Relaxed point defects in CdZnSi2As4 (I-4)

Each is one defect in a periodic cell, named by the atoms that it adds and removes. Nearby atoms may have rearranged, and its site needn't be the most stable one. Unless it was free, the lattice is the bulk crystal's, which may come from another functional.

B in place of one Si atom (As24BCd6Si11Zn6, charge -1), loosely relaxed in r2SCAN:
48
Lattice="2.8762 -8.6287 -5.4847 2.8762 8.6287 -5.4847 8.6287 -2.8762 5.4847" pbc="T T T"
Si 8.563 -0.007 -8.158
Zn 5.798 -2.818 -8.149
Zn 5.722 2.825 -8.139
As 4.377 -4.471 -6.906
As 4.505 1.161 -6.753
As 7.019 -1.17 -6.742
Cd 2.891 -8.633 -5.473
Si 5.752 -5.76 -5.487
Cd 8.626 -2.846 -5.513
B 5.754 -0.007 -5.5
Si 11.511 0.001 -5.474
Cd 2.916 2.841 -5.518
Cd 8.567 2.851 -5.473
Cd 2.924 -2.845 -5.427
As 4.595 -1.248 -4.216
As 6.913 1.256 -4.222
As 7.044 -4.371 -4.064
As 4.459 -7.114 -4.033
As 12.805 -4.392 -4.042
As 10.259 -1.394 -4.031
As 4.449 4.392 -4.045
Si 5.739 -2.814 -2.82
Zn 2.941 -0.031 -2.83
Zn 8.565 0.016 -2.836
Si 5.75 2.808 -2.819
Zn 8.63 -5.748 -2.742
Si 11.575 -2.872 -2.682
Zn 8.614 5.744 -2.742
As 4.258 -4.118 -1.458
As 1.516 -1.579 -1.457
As 9.99 1.561 -1.455
As 7.233 4.119 -1.454
As 10.002 -9.918 -1.423
As 7.252 -7.345 -1.414
As 10.015 -4.169 -1.418
As 7.245 -1.586 -1.44
As 4.242 1.577 -1.438
Si 2.868 -2.874 -0.008
Si 8.62 -2.878 -0.018
Cd 5.727 -0.017 0.018
Si 8.636 2.867 -0.013
As 7.325 -4.262 1.408
As 9.912 -1.504 1.418
As 7.342 1.495 1.42
As 9.94 -7.263 1.453
As 4.115 -1.494 1.469
Si 8.623 -5.757 2.732
Si 8.631 -0.007 2.737

B in place of one Si atom (As24BCd6Si11Zn6, charge +1), loosely relaxed in r2SCAN:
48
Lattice="2.8762 -8.6287 -5.4847 2.8762 8.6287 -5.4847 8.6287 -2.8762 5.4847" pbc="T T T"
Zn 5.717 -2.902 -8.21
Si 8.559 0.084 -8.175
As 4.35 -4.463 -6.905
As 6.691 -0.93 -6.903
As 4.803 0.91 -6.908
Cd 2.883 -8.608 -5.49
Si 5.759 -5.732 -5.516
Cd 8.727 -2.988 -5.406
Cd 2.922 -2.85 -5.403
Cd 8.571 2.845 -5.437
B 5.726 -0.018 -5.21
As 4.452 -7.063 -4.074
As 12.811 -4.424 -4.11
As 7.006 -4.343 -4.058
As 4.542 -1.277 -4.096
As 6.943 1.267 -4.134
As 10.275 -1.366 -4.048
As 4.493 4.383 -4.042
Zn 8.63 -5.739 -2.756
Zn 2.906 -0.026 -2.758
Zn 8.575 -0.014 -2.799
Si 5.748 2.797 -2.773
Zn 2.921 -5.716 -2.682
Si 11.564 -2.967 -2.723
Si 5.735 -2.812 -2.745
As 9.98 1.573 -1.501
As 7.268 4.12 -1.497
As 10.02 -9.906 -1.449
As 7.251 -7.313 -1.4
As 10.019 -4.192 -1.41
As 4.274 -4.111 -1.393
As 1.496 -1.579 -1.428
As 7.252 -1.577 -1.411
As 4.241 1.576 -1.419
Si 8.664 -8.616 -0.011
Si 8.626 -2.889 -0.023
Si 2.868 -2.843 0.006
Cd 5.712 -0.025 0.043
Si 8.614 2.838 -0.027
Cd 11.459 0.1 0.059
As 7.333 -4.252 1.411
As 9.941 -1.538 1.403
As 7.332 1.49 1.417
As 9.938 -7.268 1.472
As 4.085 -1.476 1.514
Si 8.63 -5.738 2.731
Zn 5.761 -2.856 2.731
Si 8.645 -0.001 2.712

Li in place of one Zn atom (As48Cd12LiSi24Zn11, charge -1), relaxed in r2SCAN:
96
Lattice="-8.6287 -8.6287 -5.4847 8.6287 -8.6287 -5.4847 5.7525 -5.7525 10.9695" pbc="T T T"
Cd 0.017 -17.219 -10.914
As 1.636 -15.746 -9.502
Li -0.004 -14.379 -8.23
As 1.387 -18.543 -6.911
As -4.375 -12.779 -6.911
As 1.369 -12.741 -6.948
Cd -2.844 -14.408 -5.539
Cd 2.832 -14.359 -5.531
Si -5.749 -11.503 -5.488
Si 0.021 -11.49 -5.505
Si 5.753 -11.499 -5.477
Cd -2.88 -8.634 -5.486
Cd 2.879 -8.637 -5.473
As 4.466 -18.629 -4.05
As 1.272 -15.891 -4.08
As -1.274 -12.884 -4.09
As 4.457 -12.893 -4.075
As -4.447 -10.161 -4.054
As 1.265 -10.119 -4.05
As 7.023 -10.126 -4.052
As -1.293 -7.12 -4.055
As 4.463 -7.133 -4.053
Si -0.004 -14.386 -2.762
Zn -2.853 -11.526 -2.753
Zn 2.855 -11.519 -2.761
Si -5.732 -8.643 -2.765
Zn 2.862 -17.251 -2.745
Si 5.74 -14.38 -2.735
Zn 8.628 -11.493 -2.743
Si -0.003 -8.615 -2.733
Si 5.734 -8.642 -2.709
Zn -2.891 -5.751 -2.735
Zn 2.885 -5.747 -2.74
As 7.262 -7.387 -1.466
As 4.253 -21.398 -1.394
As -1.504 -15.663 -1.435
As 4.253 -15.675 -1.413
As 1.49 -13.103 -1.44
As 7.256 -13.097 -1.434
As -1.501 -9.911 -1.424
As 4.215 -9.939 -1.434
As -4.256 -7.353 -1.42
As 1.498 -7.334 -1.419
As -1.503 -4.159 -1.421
Si 2.858 -20.1 0.018
Si -2.875 -14.378 0
Si 2.863 -14.38 -0.005
Si 8.627 -14.381 0.001
Cd 0 -11.508 0
Cd 5.749 -11.505 -0.012
Cd 11.502 -11.504 0.001
Si -2.881 -8.628 0.005
Si 2.87 -8.631 -0.001
Si 8.599 -8.641 -0.016
Cd -0.008 -5.753 0.012
Cd 5.719 -17.293 0.053
As 7.352 -15.758 1.422
As 1.554 -15.72 1.428
As -1.608 -12.993 1.433
As 4.157 -13.008 1.416
As 9.91 -13.008 1.43
As 1.59 -10 1.432
As 7.342 -10.018 1.426
As -1.599 -7.259 1.44
As 4.162 -7.245 1.408
As 1.592 -4.244 1.426
As 4.109 -18.765 1.469
Si 2.849 -17.236 2.715
Zn 5.75 -14.39 2.737
Si 2.883 -11.505 2.74
Si 8.614 -11.513 2.746
Zn 5.75 -8.627 2.727
Si 2.879 -5.751 2.737
Si 8.645 -17.231 2.776
Zn -0.021 -14.359 2.759
Zn 11.528 -14.354 2.756
Si -2.881 -11.491 2.768
Zn -0.008 -8.637 2.763
As 4.364 -15.969 4.049
As 10.112 -10.228 4.046
As 10.162 -15.945 4.059
As 1.387 -12.778 4.058
As 7.123 -12.802 4.065
As -1.374 -10.222 4.089
As 4.38 -10.216 4.054
As 1.382 -7.033 4.059
As 4.379 -4.468 4.057
Si 0.01 -11.527 5.505
Si 5.75 -11.504 5.486
Cd 2.875 -8.631 5.494
Cd 8.626 -8.628 5.479
As 1.281 -10.118 6.92
As 7.031 -10.127 6.914
As 4.471 -7.121 6.913
Si 5.753 -8.622 8.24
As 7.238 -7.331 9.562

Al in place of one Si atom (AlAs48Cd12Si23Zn12, charge -1), relaxed in r2SCAN:
96
Lattice="-8.6287 -8.6287 -5.4847 8.6287 -8.6287 -5.4847 5.7525 -5.7525 10.9695" pbc="T T T"
As 1.582 -15.751 -9.539
Zn -0.003 -14.371 -8.208
As 1.369 -18.573 -6.941
As -4.383 -12.784 -6.931
As 1.37 -12.78 -6.892
Si 0.038 -17.279 -5.489
Cd -2.863 -14.355 -5.489
Cd 2.861 -14.415 -5.48
Si -0.039 -11.489 -5.49
Si 5.739 -11.512 -5.481
Cd -2.878 -8.642 -5.49
Cd 2.871 -8.635 -5.459
Cd 8.624 -8.636 -5.479
As 4.483 -18.65 -4.059
As 1.309 -15.944 -4.079
As 4.455 -12.884 -4.061
As -1.306 -12.832 -4.084
As -4.485 -10.131 -4.066
As 1.271 -10.137 -4.057
As 7.023 -10.135 -4.059
As -1.288 -7.136 -4.058
As 4.476 -7.126 -4.05
Zn 2.888 -17.27 -2.771
Zn -2.877 -11.51 -2.77
Zn 8.625 -11.522 -2.765
Al 0.001 -14.386 -2.739
Si 5.741 -14.383 -2.738
Zn 2.877 -11.5 -2.716
Si -5.761 -8.636 -2.747
Si -0.005 -8.641 -2.736
Si 5.768 -8.617 -2.726
Zn -2.88 -5.757 -2.743
Zn 2.867 -5.756 -2.742
As 4.252 -21.413 -1.415
As -1.554 -15.692 -1.397
As 4.248 -15.665 -1.421
As 1.555 -13.075 -1.404
As 7.25 -13.098 -1.431
As -1.498 -9.93 -1.419
As 4.26 -9.901 -1.428
As -4.248 -7.357 -1.441
As 1.5 -7.355 -1.429
As 7.272 -7.35 -1.411
As -1.507 -4.169 -1.416
Si 2.872 -20.125 0.006
Cd 5.745 -17.259 -0.003
Si 8.63 -14.375 0.002
Si 2.895 -14.341 0.005
Cd 0.027 -11.526 0.002
Cd 5.752 -11.5 0.004
Si -2.874 -8.639 -0.005
Si 2.878 -8.628 0.007
Cd -0.004 -5.772 -0.001
Si 2.871 -2.882 -0.009
As 4.156 -18.756 1.435
As 7.344 -15.753 1.424
As 1.597 -15.746 1.401
As -1.601 -13.027 1.412
As 9.907 -13.001 1.435
As 1.593 -9.995 1.444
As 7.345 -9.999 1.424
As -1.603 -7.26 1.431
As 4.17 -7.254 1.418
As 1.596 -4.269 1.413
As 4.178 -12.999 1.451
Si 2.87 -17.237 2.733
Zn -0.005 -14.392 2.726
Zn 5.766 -14.364 2.749
Si -2.866 -11.524 2.737
Si 2.887 -5.755 2.743
Si 8.616 -17.258 2.753
Zn 11.491 -14.372 2.765
Si 2.872 -11.509 2.755
Si 8.628 -11.49 2.75
Zn -0.005 -8.624 2.753
Zn 5.745 -8.628 2.77
As 4.385 -15.95 4.026
As 10.117 -15.975 4.067
As 1.366 -12.802 4.059
As 7.145 -12.785 4.074
As -1.379 -10.229 4.059
As 4.369 -10.233 4.063
As 10.133 -10.211 4.065
As 1.379 -7.033 4.064
As 4.379 -4.474 4.063
Si -0.003 -11.511 5.486
Si 5.749 -11.51 5.49
Cd 2.877 -8.634 5.492
Cd 8.599 -8.622 5.48
Si 5.73 -5.794 5.492
Cd 2.876 -2.883 5.478
As 1.273 -10.132 6.915
As 7.023 -10.14 6.923
As 4.438 -7.124 6.945
Si 5.739 -8.633 8.235
As 7.245 -7.347 9.54

Al in place of one Si atom (AlAs48Cd12Si23Zn12, charge +1), relaxed in r2SCAN:
96
Lattice="-8.6287 -8.6287 -5.4847 8.6287 -8.6287 -5.4847 5.7525 -5.7525 10.9695" pbc="T T T"
As 1.581 -15.759 -9.528
Zn 0.002 -14.374 -8.207
As 1.37 -18.584 -6.928
As -4.387 -12.785 -6.912
As 1.365 -12.786 -6.883
Si 0.034 -17.288 -5.49
Cd 2.875 -14.412 -5.48
Si -0.037 -11.486 -5.489
Si 5.742 -11.506 -5.47
Cd -2.882 -8.638 -5.478
Cd 2.869 -8.635 -5.459
Cd 8.626 -8.639 -5.472
As 4.484 -18.668 -4.055
As 1.314 -15.953 -4.08
As 4.46 -12.893 -4.058
As -1.332 -12.823 -4.094
As -4.479 -10.125 -4.052
As 7.031 -10.134 -4.051
As 4.471 -7.121 -4.053
As 1.274 -10.133 -4.048
As -1.299 -7.124 -4.045
Zn 2.907 -17.276 -2.77
Zn -2.872 -11.506 -2.75
Zn 8.62 -11.519 -2.755
Al 0 -14.391 -2.745
Si 5.755 -14.387 -2.727
Zn 2.88 -11.512 -2.716
Si -5.767 -8.64 -2.727
Si -0.011 -8.634 -2.735
Si 5.766 -8.616 -2.736
Zn 2.87 -5.759 -2.742
Zn -2.882 -5.741 -2.727
As 4.254 -21.423 -1.406
As -1.559 -15.693 -1.377
As 4.251 -15.67 -1.417
As 1.54 -13.061 -1.387
As 7.253 -13.094 -1.42
As -1.501 -9.92 -1.404
As 4.264 -9.909 -1.438
As -4.243 -7.362 -1.429
As 1.497 -7.351 -1.425
As 7.269 -7.347 -1.41
As -1.503 -4.168 -1.402
Si 2.879 -20.127 0.003
Cd 5.755 -17.265 0
Si 2.897 -14.352 0.003
Si 8.629 -14.377 0.009
Cd 0.013 -11.518 0.019
Cd 5.753 -11.501 0.001
Si -2.878 -8.633 0.019
Si 2.88 -8.642 -0.007
Cd -0.002 -5.768 0.012
Cd 5.752 -5.755 -0.002
Si 2.866 -2.884 0.014
As 4.159 -18.756 1.433
As 7.346 -15.763 1.427
As 1.581 -15.738 1.4
As -1.595 -13.02 1.43
As 4.185 -12.997 1.448
As 9.909 -13.004 1.439
As 1.587 -9.983 1.447
As 7.337 -9.995 1.43
As -1.592 -7.261 1.438
As 4.168 -7.269 1.432
As 1.588 -4.271 1.427
Si 2.868 -17.248 2.734
Zn 0.004 -14.386 2.745
Zn 5.775 -14.372 2.743
Si 2.863 -11.514 2.746
Si 8.626 -11.494 2.745
Si 8.628 -17.259 2.768
Zn 11.49 -14.368 2.773
Si -2.865 -11.524 2.761
Zn -0.006 -8.619 2.766
Zn 5.75 -8.643 2.783
Si 2.885 -5.759 2.752
As 4.369 -15.937 4.029
As 10.124 -15.968 4.08
As 1.365 -12.793 4.074
As 7.141 -12.787 4.074
As -1.372 -10.229 4.068
As 4.355 -10.232 4.066
As 10.131 -10.206 4.061
As 1.381 -7.037 4.074
As 4.387 -4.477 4.066
Si -0.007 -11.507 5.505
Si 5.738 -11.517 5.481
Cd 2.874 -8.63 5.5
Cd 8.61 -8.639 5.488
Si 5.729 -5.791 5.517
Cd 2.876 -2.892 5.483
As 1.277 -10.131 6.926
As 7.016 -10.143 6.922
As 4.429 -7.126 6.956
Si 5.739 -8.629 8.245
As 7.252 -7.342 9.546

Al in place of one Si atom (AlAs48Cd12Si23Zn12, atomic moments summing to 0.6 μB), relaxed in r2SCAN:
96
Lattice="-8.6287 -8.6287 -5.4847 8.6287 -8.6287 -5.4847 5.7525 -5.7525 10.9695" pbc="T T T"
As 1.584 -15.756 -9.535
Zn 0.001 -14.374 -8.211
As 1.372 -18.579 -6.937
As -4.384 -12.783 -6.923
As 1.369 -12.784 -6.891
Si 0.038 -17.285 -5.492
Cd -2.87 -14.375 -5.491
Cd 2.872 -14.412 -5.483
Si -0.037 -11.487 -5.495
Si 5.743 -11.508 -5.477
Cd -2.878 -8.638 -5.485
Cd 2.87 -8.636 -5.463
Cd 8.626 -8.637 -5.477
As 4.486 -18.66 -4.059
As 1.314 -15.948 -4.084
As 4.46 -12.888 -4.061
As -1.319 -12.826 -4.096
As -4.479 -10.128 -4.06
As 1.273 -10.135 -4.056
As 7.029 -10.135 -4.056
As -1.291 -7.127 -4.053
As 4.475 -7.123 -4.056
Zn 2.9 -17.274 -2.774
Zn -2.87 -11.509 -2.76
Zn 8.624 -11.521 -2.761
Al 0.002 -14.39 -2.747
Si 5.751 -14.385 -2.736
Zn 2.879 -11.506 -2.72
Si -5.762 -8.638 -2.738
Si -0.007 -8.637 -2.74
Si 5.767 -8.617 -2.735
Zn 2.871 -5.759 -2.745
Zn -2.881 -5.748 -2.737
As 4.255 -21.417 -1.414
As -1.557 -15.689 -1.389
As 4.251 -15.667 -1.423
As 1.546 -13.065 -1.399
As 7.253 -13.096 -1.427
As -1.496 -9.926 -1.413
As 4.264 -9.907 -1.437
As -4.244 -7.36 -1.436
As 1.499 -7.352 -1.429
As 7.272 -7.349 -1.413
As -1.503 -4.168 -1.411
Si 2.878 -20.125 0.001
Cd 5.753 -17.26 -0.004
Si 8.631 -14.375 0.003
Si 2.896 -14.346 -0.002
Cd 0.022 -11.522 0.012
Cd 5.753 -11.501 0
Si -2.874 -8.637 0.005
Si 2.881 -8.637 -0.005
Cd -0.003 -5.769 0.004
Si 2.87 -2.883 0.002
As 4.16 -18.755 1.43
As 7.35 -15.758 1.423
As 1.589 -15.74 1.395
As -1.597 -13.022 1.42
As 4.183 -12.998 1.446
As 9.909 -13.002 1.435
As 1.593 -9.987 1.445
As 7.342 -9.997 1.425
As -1.596 -7.261 1.432
As 4.171 -7.262 1.424
As 1.594 -4.269 1.418
Si 2.87 -17.243 2.728
Zn 0.001 -14.388 2.733
Zn 5.773 -14.37 2.742
Si -2.864 -11.523 2.748
Si 2.869 -11.512 2.746
Si 8.628 -11.492 2.744
Si 2.887 -5.756 2.747
Si 8.625 -17.259 2.758
Zn 11.491 -14.37 2.767
Zn -0.004 -8.62 2.758
Zn 5.749 -8.638 2.776
As 4.376 -15.941 4.024
As 10.123 -15.972 4.071
As 1.368 -12.798 4.064
As 7.145 -12.786 4.069
As -1.373 -10.229 4.062
As 4.362 -10.232 4.063
As 10.133 -10.208 4.059
As 1.382 -7.035 4.068
As 4.386 -4.474 4.062
Si -0.004 -11.509 5.494
Si 5.745 -11.515 5.481
Cd 2.875 -8.632 5.494
Cd 8.606 -8.632 5.48
Si 5.729 -5.791 5.506
Cd 2.877 -2.888 5.479
As 1.276 -10.132 6.918
As 7.02 -10.139 6.919
As 4.434 -7.126 6.949
Si 5.74 -8.631 8.24
As 7.252 -7.343 9.541

Na in place of one Zn atom (As48Cd12NaSi24Zn11, charge -1), relaxed in r2SCAN:
96
Lattice="-8.6287 -8.6287 -5.4847 8.6287 -8.6287 -5.4847 5.7525 -5.7525 10.9695" pbc="T T T"
Cd -0.005 -17.238 -10.935
As 1.736 -15.848 -9.597
Na -0.008 -14.373 -8.217
As 1.39 -18.543 -6.925
As -4.391 -12.771 -6.928
As 1.483 -12.631 -6.854
Cd -2.876 -14.379 -5.523
Cd 2.852 -14.389 -5.514
Si 0.023 -11.451 -5.492
Si 5.76 -11.496 -5.48
Cd 2.883 -8.637 -5.463
As 1.258 -15.903 -4.093
As -1.26 -12.885 -4.105
As 4.455 -12.886 -4.077
As -4.407 -10.196 -4.06
As -1.304 -7.115 -4.055
As 4.456 -18.622 -4.047
As 1.252 -10.09 -4.034
As 7.025 -10.132 -4.042
As 4.462 -7.131 -4.038
Si -0.009 -14.396 -2.772
Zn -2.828 -11.551 -2.751
Zn 2.821 -11.535 -2.774
Si -5.688 -8.682 -2.777
Zn 2.847 -17.251 -2.746
Si 5.74 -14.367 -2.742
Zn 8.634 -11.497 -2.741
Si 5.685 -8.694 -2.707
Si -0.015 -8.596 -2.719
Zn -2.888 -5.745 -2.733
Zn 2.873 -5.749 -2.743
As 4.255 -21.37 -1.385
As -1.512 -15.661 -1.446
As 4.244 -15.663 -1.427
As 1.473 -13.11 -1.448
As 7.258 -13.097 -1.435
As 4.161 -9.968 -1.434
As -1.504 -9.907 -1.418
As 7.144 -7.497 -1.372
As -4.248 -7.361 -1.428
As 1.488 -7.321 -1.409
As -1.498 -4.154 -1.423
Cd 5.738 -17.264 0.023
Si 2.855 -14.373 -0.01
Si 8.628 -14.376 0.004
Cd 0 -11.507 -0.001
Cd 5.736 -11.5 -0.034
Si 8.589 -8.685 0
Si -2.879 -8.626 0.014
Si 2.853 -8.63 0.004
Cd -0.016 -5.744 0.024
Si 2.875 -2.88 0.002
As 4.002 -18.65 1.372
As 7.354 -15.75 1.426
As 1.51 -15.682 1.417
As -1.616 -12.98 1.431
As 4.162 -13.009 1.401
As 9.918 -13.01 1.429
As 1.578 -10.001 1.435
As 7.323 -10.045 1.434
As -1.598 -7.258 1.447
As 4.157 -7.246 1.41
As 1.592 -4.25 1.433
Si 2.798 -17.189 2.703
Zn 5.74 -14.391 2.731
Si 2.897 -11.5 2.72
Si 8.594 -11.539 2.741
Zn 5.744 -8.63 2.724
Si 2.875 -5.758 2.743
Si 8.69 -17.175 2.782
Zn -0.038 -14.327 2.763
Zn 11.561 -14.328 2.752
Si -2.882 -11.476 2.764
Zn -0.009 -8.636 2.771
As 4.357 -15.968 4.032
As 1.409 -12.767 4.04
As 10.079 -10.234 4.025
As 10.205 -15.899 4.065
As 7.11 -12.819 4.072
As -1.365 -10.23 4.095
As 4.382 -10.219 4.05
As 1.378 -7.033 4.067
As 4.382 -4.474 4.058
Cd 2.872 -14.386 5.477
Si 0.05 -11.524 5.493
Si 5.745 -11.508 5.486
Si 11.444 -11.463 5.486
Cd 2.88 -8.635 5.492
Cd 8.621 -8.623 5.472
Si 5.754 -5.753 5.486
Cd 2.875 -2.874 5.481
As 1.288 -10.108 6.936
As 7.033 -10.129 6.905
As 4.476 -7.122 6.913
Si 5.761 -8.626 8.233
As 7.243 -7.333 9.556

Na in place of one Zn atom (As48Cd12NaSi24Zn11, atomic moments summing to 0.5 μB), relaxed in r2SCAN:
96
Lattice="-8.6287 -8.6287 -5.4847 8.6287 -8.6287 -5.4847 5.7525 -5.7525 10.9695" pbc="T T T"
As 1.745 -15.883 -9.616
Na -0.039 -14.357 -8.345
As 1.385 -18.552 -6.929
As -4.409 -12.782 -6.913
As 1.455 -12.654 -6.869
Cd 2.837 -14.4 -5.518
Si 0.007 -11.463 -5.49
Si 5.745 -11.497 -5.484
Cd -2.884 -8.634 -5.48
Cd 2.871 -8.628 -5.469
Cd 8.601 -8.626 -5.462
As 1.254 -15.903 -4.084
As -1.271 -12.887 -4.092
As 4.44 -12.887 -4.083
As -4.405 -10.203 -4.053
As -1.308 -7.119 -4.05
As 4.447 -18.628 -4.044
As 1.251 -10.093 -4.041
As 7.01 -10.134 -4.038
As 4.444 -7.127 -4.03
Si -0.016 -14.401 -2.762
Zn 2.815 -11.537 -2.777
Si -5.683 -8.695 -2.766
Zn 2.84 -17.263 -2.748
Si 5.723 -14.375 -2.738
Zn -2.833 -11.558 -2.734
Zn 8.621 -11.505 -2.742
Si 5.678 -8.686 -2.707
Si -0.026 -8.608 -2.719
Zn -2.889 -5.751 -2.724
Zn 2.849 -5.754 -2.732
As 4.239 -21.377 -1.386
As -1.522 -15.665 -1.439
As 4.213 -15.667 -1.421
As 1.467 -13.107 -1.445
As 7.246 -13.098 -1.436
As 4.155 -9.966 -1.434
As -1.512 -9.914 -1.41
As 7.148 -7.468 -1.383
As -4.25 -7.362 -1.42
As 1.474 -7.331 -1.405
As -1.507 -4.156 -1.416
Cd 5.778 -17.241 -0.009
Si 2.836 -14.373 0.005
Si 8.624 -14.375 -0.002
Cd -0.007 -11.511 0.006
Cd 5.723 -11.505 -0.035
Cd 11.497 -11.507 -0.002
Si 8.597 -8.677 -0.013
Si -2.884 -8.63 0.022
Si 2.842 -8.633 0.005
Cd 5.745 -5.752 -0.02
Cd -0.023 -5.747 0.027
Si 2.867 -2.883 0.019
As 3.955 -18.569 1.301
As 1.484 -15.681 1.426
As 7.349 -15.739 1.431
As -1.624 -12.985 1.438
As 4.151 -13.009 1.405
As 9.907 -13.008 1.427
As 1.571 -10.006 1.441
As 7.315 -10.035 1.418
As 4.149 -7.256 1.415
As 1.584 -4.255 1.438
As -1.607 -7.257 1.453
Si 2.769 -17.177 2.734
Zn 5.727 -14.384 2.733
Zn 11.54 -14.337 2.747
Si 2.891 -11.499 2.727
Si 8.579 -11.538 2.729
Zn 5.741 -8.637 2.727
Si 2.87 -5.759 2.748
Si 8.678 -17.187 2.773
Zn -0.052 -14.318 2.781
Si -2.892 -11.482 2.764
Zn -0.011 -8.634 2.772
As 4.351 -15.966 4.036
As 1.409 -12.775 4.046
As 10.061 -10.23 4.02
As 10.181 -15.906 4.067
As 7.1 -12.814 4.07
As -1.364 -10.245 4.092
As 4.377 -10.218 4.054
As 1.376 -7.039 4.071
As 4.376 -4.479 4.065
Si 0.055 -11.528 5.498
Si 5.736 -11.508 5.489
Si 11.423 -11.476 5.478
Cd 2.877 -8.637 5.497
Cd 8.605 -8.632 5.478
Si 5.744 -5.757 5.495
As 1.287 -10.113 6.939
As 7.023 -10.134 6.914
As 4.467 -7.125 6.923
Si 5.752 -8.629 8.241
As 7.241 -7.338 9.563

Ga in place of one Si atom (As48Cd12GaSi23Zn12, charge -1), relaxed in r2SCAN:
96
Lattice="-8.6287 -8.6287 -5.4847 8.6287 -8.6287 -5.4847 5.7525 -5.7525 10.9695" pbc="T T T"
As 1.581 -15.751 -9.54
Zn -0.004 -14.372 -8.21
As 1.37 -18.57 -6.939
As -4.387 -12.783 -6.934
As 1.369 -12.778 -6.897
Si 0.037 -17.274 -5.487
Cd -2.869 -14.361 -5.497
Cd 2.864 -14.408 -5.49
Si -0.038 -11.493 -5.487
Si 5.738 -11.511 -5.482
Cd -2.88 -8.643 -5.491
Cd 2.867 -8.637 -5.46
Cd 8.622 -8.634 -5.48
As 4.478 -18.647 -4.057
As 1.317 -15.934 -4.088
As 4.454 -12.884 -4.063
As -1.315 -12.841 -4.093
As -4.484 -10.133 -4.065
As 1.272 -10.141 -4.054
As 7.022 -10.135 -4.06
As -1.288 -7.138 -4.061
As 4.473 -7.128 -4.052
Zn 2.878 -17.267 -2.767
Zn -2.871 -11.51 -2.771
Zn 8.623 -11.52 -2.763
Ga 0.001 -14.384 -2.739
Si 5.739 -14.383 -2.739
Zn 2.877 -11.507 -2.713
Si -5.762 -8.636 -2.749
Si -0.005 -8.642 -2.736
Si 5.765 -8.618 -2.727
Zn -2.879 -5.758 -2.746
Zn 2.866 -5.758 -2.743
As 4.25 -21.412 -1.416
As -1.546 -15.7 -1.39
As 4.244 -15.663 -1.421
As 1.545 -13.065 -1.396
As 7.247 -13.097 -1.431
As -1.499 -9.93 -1.417
As 4.259 -9.902 -1.428
As -4.246 -7.358 -1.443
As 1.498 -7.356 -1.428
As 7.271 -7.351 -1.415
As -1.508 -4.169 -1.417
Cd 5.741 -17.257 -0.004
Si 8.628 -14.373 0.001
Si 2.89 -14.34 0.004
Cd 0.02 -11.521 0.012
Cd 5.753 -11.497 0.006
Si -2.876 -8.639 -0.004
Si 2.876 -8.629 0.007
Cd -0.004 -5.771 0
Si 2.87 -2.882 -0.009
As 4.154 -18.756 1.434
As 7.343 -15.751 1.422
As 1.597 -15.743 1.405
As -1.604 -13.026 1.415
As 4.176 -12.998 1.449
As 9.905 -12.999 1.433
As 1.593 -9.993 1.447
As 7.345 -9.995 1.426
As -1.604 -7.26 1.431
As 4.168 -7.253 1.417
As 1.594 -4.267 1.414
Si 8.616 -17.257 2.75
Si 2.869 -17.237 2.734
Zn -0.007 -14.39 2.728
Zn 5.763 -14.365 2.749
Si -2.869 -11.521 2.737
Si 8.627 -11.488 2.75
Si 2.887 -5.754 2.743
Zn 11.49 -14.372 2.762
Si 2.872 -11.508 2.755
Zn -0.006 -8.622 2.754
Zn 5.744 -8.623 2.769
As 4.384 -15.953 4.029
As 10.116 -15.974 4.065
As 1.365 -12.801 4.059
As 7.143 -12.784 4.072
As -1.381 -10.228 4.059
As 4.369 -10.231 4.062
As 10.13 -10.212 4.067
As 1.379 -7.031 4.064
As 4.382 -4.474 4.061
Si -0.004 -11.51 5.486
Si 5.747 -11.51 5.489
Si 11.499 -11.497 5.491
Cd 2.876 -8.634 5.491
Cd 8.604 -8.625 5.49
Si 5.734 -5.793 5.49
Cd 2.878 -2.883 5.477
As 1.273 -10.132 6.914
As 7.02 -10.142 6.924
As 4.438 -7.124 6.942
Si 5.737 -8.633 8.235
As 7.244 -7.347 9.541
